Relaxed structures from a DFT study of the gas-phase reaction NH3 + Si(O)(OSiH3)2 → Si(OH)(NH2)(OSiH3)2; second reactant: a molecular model of a silanone, surface modeled: silica

They can include metastable forms and fragments. Learned potentials proposed many of the starting structures.

A free molecule (9 H, 1 N, 3 O and 3 Si atoms, singlet), relaxed in ωB97X-D3(BJ):
16
pbc="F F F"
N 2.172 -0.75 -0.983
H 2.247 -1.597 -1.524
H 2.698 0.007 -1.389
Si 0.798 -0.422 -0.043
O 0.537 -1.627 1.039
H 1.289 -1.91 1.567
O 1.068 1.024 0.657
Si 0.092 2.308 0.976
H 0.748 3.13 2.023
H -1.235 1.85 1.462
H -0.093 3.127 -0.249
O -0.616 -0.333 -0.853
Si -2.088 -1.047 -0.695
H -2.994 -0.42 -1.689
H -2.632 -0.836 0.67
H -1.992 -2.503 -0.969

The reactants' complex (9 H, 1 N, 3 O and 3 Si atoms, singlet), relaxed in ωB97X-D3(BJ):
16
pbc="F F F"
N -0.185 0.642 1.894
H 0.598 0.36 2.48
H -0.209 1.658 1.832
H -1.041 0.312 2.336
O 0.01 -1.721 0.447
Si -0.009 -0.219 0.177
O -1.287 0.513 -0.538
Si -2.633 -0.21 -1.165
H -3.449 0.864 -1.786
H -3.425 -0.847 -0.08
H -2.275 -1.22 -2.189
O 1.332 0.588 -0.306
Si 2.804 -0.055 -0.691
H 2.683 -1.076 -1.759
H 3.652 1.067 -1.166
H 3.432 -0.655 0.515
